Relaxed crystal structures

Ag2SeO3 (P21/c), relaxed in r2SCAN+rVV10:
{"group": "P2_1/c", "cell": {"a": 4.78, "b": 10.297, "c": 6.854, "beta": 90.61}, "sites": [["Ag", "4e", 0.2777, 0.0865, 0.6278], ["Ag", "4e", 0.2804, 0.7465, 0.0906], ["Se", "4e", 0.243, 0.0901, 0.153], ["O", "4e", 0.602, 0.1029, 0.1439], ["O", "4e", 0.2174, 0.9605, 0.3073], ["O", "4e", 0.1847, 0.215, 0.3143]]}

La2O2Se (I4/mmm), relaxed in r2SCAN+rVV10:
{"group": "I4/mmm", "cell": {"a": 4.007, "c": 12.688}, "sites": [["La", "4e", 0, 0, 0.3481], ["O", "4d", 0, 0.5, 0.25], ["Se", "2a", 0, 0, 0]]}

Y2O2Se (I4/mmm), relaxed in r2SCAN+rVV10:
{"group": "I4/mmm", "cell": {"a": 3.808, "c": 12.016}, "sites": [["Y", "4e", 0, 0, 0.3435], ["O", "4d", 0, 0.5, 0.25], ["Se", "2a", 0, 0, 0]]}

Ac2O2Se (I4/mmm), relaxed in r2SCAN+rVV10:
{"group": "I4/mmm", "cell": {"a": 4.13, "c": 13.155}, "sites": [["Ac", "4e", 0, 0, 0.3498], ["O", "4d", 0, 0.5, 0.25], ["Se", "2a", 0, 0, 0]]}

Ag2SeO3 (P-3), relaxed in r2SCAN+rVV10:
{"group": "P-3", "cell": {"a": 5.5, "c": 6.621}, "sites": [["Ag", "1a", 0, 0, 0], ["Ag", "1b", 0, 0, 0.5], ["Ag", "2d", "1/3", "2/3", 0.6084], ["Se", "2d", "1/3", "2/3", 0.1384], ["O", "6g", 0.0782, 0.3695, 0.253]]}

Ac2O2Se (P-3m1), relaxed in r2SCAN+rVV10:
{"group": "P-3m1", "cell": {"a": 4.226, "c": 7.396}, "sites": [["Ac", "2d", "1/3", "2/3", 0.2865], ["O", "2d", "1/3", "2/3", 0.6234], ["Se", "1a", 0, 0, 0]]}

CdSeO4 (Cmcm), relaxed in r2SCAN+rVV10:
{"group": "Cmcm", "cell": {"a": 5.627, "b": 8.265, "c": 7.19}, "sites": [["Cd", "4a", 0, 0, 0], ["Se", "4c", 0, 0.368, 0.25], ["O", "8f", 0, 0.2671, 0.0552], ["O", "8g", 0.2412, 0.4852, 0.25]]}

Ac2O2Se (Pnma), relaxed in r2SCAN+rVV10:
{"group": "Pnma", "cell": {"a": 10.019, "b": 4.169, "c": 10.663}, "sites": [["Ac", "4c", 0.4873, 0.25, 0.6577], ["Ac", "4c", 0.3429, 0.25, 0.0349], ["O", "4c", 0.0476, 0.25, 0.6064], ["O", "4c", 0.0927, 0.25, 0.0519], ["Se", "4c", 0.2537, 0.25, 0.3213]]}

Ac2O2Se (P63/mmc), relaxed in r2SCAN+rVV10:
{"group": "P6_3/mmc", "cell": {"a": 4.211, "c": 14.977}, "sites": [["Ac", "4f", "1/3", "2/3", 0.1058], ["O", "4f", "1/3", "2/3", 0.5613], ["Se", "2b", 0, 0, 0.25]]}

Ac2O2Se (P63/mmc), relaxed in r2SCAN+rVV10:
{"group": "P6_3/mmc", "cell": {"a": 4.218, "c": 29.772}, "sites": [["Ac", "4f", "1/3", "2/3", 0.0713], ["Ac", "4f", "1/3", "2/3", 0.6775], ["O", "4f", "1/3", "2/3", 0.1551], ["O", "4f", "1/3", "2/3", 0.5937], ["Se", "2a", 0, 0, 0], ["Se", "2b", 0, 0, 0.25]]}
